Relaxed structures: P63/mmc MoSe2(0001) on R-3m Sb2Te3(0001)

7 cells of MoSe2(0001) on 4 of Sb2Te3(0001), with [1-540] along [1-210]; the film is strained by −2.2% and −2.2% in the plane and +1.5% along its normal. The learned potential PET-MAD placed the film on the substrate, for up to three pairs of terminations. DFT then relaxed up to 6 Å on each side of the interface, with the rest of the substrate held and the rest of the film rigid, and the same atoms of each slab alone.

The interface (28 Mo, 24 Sb, 56 Se and 36 Te atoms), relaxed in r2SCAN+rVV10:
144
Lattice="8.5641 0 0 -4.2821 7.4168 0 0 0 69.12" pbc="T T F"
Te 0.005 0 7.111
Te 4.287 0 7.111
Te -2.136 3.709 7.111
Te 2.146 3.709 7.111
Sb 2.145 1.239 8.803
Sb 6.427 1.239 8.803
Sb 0.004 4.948 8.803
Sb 4.286 4.948 8.803
Te 0.002 2.474 10.775
Te 4.284 2.474 10.775
Te -2.139 6.183 10.775
Te 2.143 6.183 10.775
Sb 0 0 12.742
Sb 4.282 0 12.742
Sb -2.141 3.708 12.742
Sb 2.141 3.708 12.742
Te 2.141 1.236 14.443
Te 6.423 1.236 14.443
Te 0 4.944 14.443
Te 4.282 4.944 14.443
Te 0 2.472 17.472
Te 4.282 2.472 17.472
Te -2.141 6.181 17.472
Te 2.141 6.181 17.472
Sb 0 0 19.173
Sb 4.282 0 19.173
Sb -2.141 3.708 19.173
Sb 2.141 3.708 19.173
Te 2.141 1.236 21.147
Te 6.423 1.236 21.147
Te 0 4.944 21.147
Te 4.282 4.944 21.147
Sb 0 2.472 23.121
Sb 4.282 2.472 23.121
Sb -2.141 6.181 23.121
Sb 2.141 6.181 23.121
Te 0 0 24.822
Te 4.282 0 24.822
Te -2.141 3.708 24.822
Te 2.141 3.708 24.822
Te 2.141 1.236 27.851
Te 6.423 1.236 27.851
Te 0 4.944 27.851
Te 4.282 4.944 27.851
Sb 0 2.472 29.552
Sb 4.282 2.472 29.552
Sb -2.141 6.181 29.552
Sb 2.141 6.181 29.552
Te -0.002 0.007 31.526
Te 4.275 0.005 31.533
Te 2.124 3.712 31.524
Te 6.422 3.705 31.527
Sb 2.145 1.235 33.504
Sb 6.431 1.232 33.511
Sb 0.004 4.937 33.504
Sb 4.284 4.94 33.483
Te -0.015 2.483 35.209
Te 4.287 2.49 35.196
Te -2.181 6.189 35.183
Te 2.141 6.165 35.197
Se 0.368 0.786 38.704
Se 3.415 1.845 38.718
Se 6.479 2.912 38.7
Se 0.978 3.977 38.704
Se 4.037 5.03 38.7
Se -1.461 6.09 38.727
Se 1.582 7.158 38.717
Mo 2.197 0.437 40.4
Mo 5.255 1.502 40.394
Mo -0.248 2.558 40.382
Mo 2.81 3.619 40.388
Mo -2.694 4.677 40.39
Mo 0.367 5.738 40.4
Mo 3.421 6.797 40.387
Se 0.359 0.793 42.071
Se 3.421 1.855 42.076
Se 6.485 2.913 42.07
Se 0.977 3.966 42.071
Se 4.034 5.031 42.069
Se -1.471 6.086 42.08
Se 1.591 7.153 42.076
Se 2.198 0.439 45.325
Se 5.257 1.499 45.325
Se -0.249 2.558 45.325
Se 2.81 3.618 45.325
Se -2.696 4.677 45.325
Se 0.363 5.737 45.325
Se 3.421 6.796 45.325
Mo 0.362 0.792 47.008
Mo 3.421 1.852 47.008
Mo 6.479 2.911 47.008
Mo 0.974 3.971 47.008
Mo 4.033 5.03 47.008
Mo -1.473 6.09 47.008
Mo 1.586 7.149 47.008
Se 2.198 0.44 48.691
Se 5.257 1.499 48.691
Se -0.249 2.559 48.691
Se 2.81 3.618 48.691
Se -2.696 4.678 48.691
Se 0.363 5.737 48.691
Se 3.422 6.797 48.691
Se 0.365 0.797 51.993
Se 3.423 1.857 51.993
Se 6.482 2.916 51.993
Se 0.976 3.976 51.993
Se 4.035 5.035 51.993
Se -1.47 6.095 51.993
Se 1.588 7.154 51.993
Mo 2.2 0.444 53.675
Mo 5.259 1.504 53.675
Mo -0.246 2.563 53.675
Mo 2.812 3.623 53.675
Mo -2.693 4.682 53.675
Mo 0.365 5.742 53.675
Mo 3.424 6.801 53.675
Se 0.366 0.796 55.358
Se 3.425 1.856 55.358
Se 6.483 2.916 55.358
Se 0.978 3.975 55.358
Se 4.036 5.035 55.358
Se -1.469 6.094 55.358
Se 1.589 7.154 55.358
Se 2.205 0.445 58.646
Se 5.263 1.504 58.646
Se -0.242 2.564 58.646
Se 2.817 3.623 58.646
Se -2.689 4.683 58.646
Se 0.37 5.742 58.646
Se 3.428 6.802 58.646
Mo 0.369 0.798 60.319
Mo 3.428 1.858 60.319
Mo 6.487 2.917 60.319
Mo 0.981 3.977 60.319
Mo 4.04 5.036 60.319
Mo -1.466 6.096 60.319
Mo 1.593 7.155 60.319
Se 2.207 0.446 61.998
Se 5.266 1.506 61.998
Se -0.24 2.565 61.998
Se 2.819 3.625 61.998
Se -2.687 4.684 61.998
Se 0.372 5.744 61.998
Se 3.43 6.803 61.998

The strained slab of P63/mmc MoSe2(0001) alone (28 Mo and 56 Se atoms), relaxed in r2SCAN+rVV10:
84
Lattice="8.5641 0 0 -4.2821 7.4168 0 0 0 38.4" pbc="T T F"
Se 0.363 0.791 7.546
Se 3.421 1.851 7.545
Se 6.48 2.91 7.546
Se 0.974 3.97 7.546
Se 4.033 5.029 7.546
Se -1.473 6.089 7.546
Se 1.586 7.149 7.546
Mo 2.197 0.439 9.226
Mo 5.255 1.498 9.226
Mo -0.25 2.558 9.226
Mo 2.808 3.617 9.226
Mo -2.697 4.677 9.226
Mo 0.361 5.736 9.226
Mo 3.42 6.796 9.226
Se 0.363 0.791 10.909
Se 3.421 1.851 10.909
Se 6.48 2.91 10.909
Se 0.974 3.97 10.909
Se 4.033 5.029 10.909
Se -1.472 6.089 10.909
Se 1.586 7.148 10.909
Se 2.197 0.437 14.183
Se 5.255 1.496 14.183
Se -0.25 2.556 14.183
Se 2.808 3.615 14.183
Se -2.697 4.675 14.183
Se 0.361 5.734 14.183
Se 3.42 6.794 14.183
Mo 0.361 0.79 15.866
Mo 3.42 1.849 15.866
Mo 6.478 2.909 15.866
Mo 0.973 3.968 15.866
Mo 4.031 5.028 15.866
Mo -1.474 6.087 15.866
Mo 1.584 7.147 15.866
Se 2.197 0.437 17.549
Se 5.256 1.497 17.549
Se -0.25 2.556 17.549
Se 2.809 3.616 17.549
Se -2.697 4.675 17.549
Se 0.362 5.735 17.549
Se 3.42 6.794 17.549
Se 0.363 0.794 20.851
Se 3.422 1.854 20.851
Se 6.481 2.913 20.851
Se 0.975 3.973 20.851
Se 4.034 5.033 20.851
Se -1.472 6.092 20.851
Se 1.587 7.152 20.851
Mo 2.199 0.441 22.533
Mo 5.258 1.501 22.533
Mo -0.248 2.56 22.533
Mo 2.811 3.62 22.533
Mo -2.695 4.679 22.533
Mo 0.364 5.739 22.533
Mo 3.422 6.798 22.533
Se 0.365 0.794 24.216
Se 3.423 1.853 24.216
Se 6.482 2.913 24.216
Se 0.977 3.972 24.216
Se 4.035 5.032 24.216
Se -1.47 6.091 24.216
Se 1.588 7.151 24.216
Se 2.204 0.442 27.504
Se 5.262 1.502 27.504
Se -0.243 2.561 27.504
Se 2.815 3.621 27.504
Se -2.69 4.68 27.504
Se 0.368 5.74 27.504
Se 3.427 6.799 27.504
Mo 0.368 0.795 29.177
Mo 3.427 1.855 29.177
Mo 6.485 2.914 29.177
Mo 0.98 3.974 29.177
Mo 4.038 5.034 29.177
Mo -1.467 6.093 29.177
Mo 1.592 7.153 29.177
Se 2.205 0.443 30.856
Se 5.264 1.503 30.856
Se -0.241 2.562 30.856
Se 2.817 3.622 30.856
Se -2.688 4.681 30.856
Se 0.37 5.741 30.856
Se 3.429 6.801 30.856
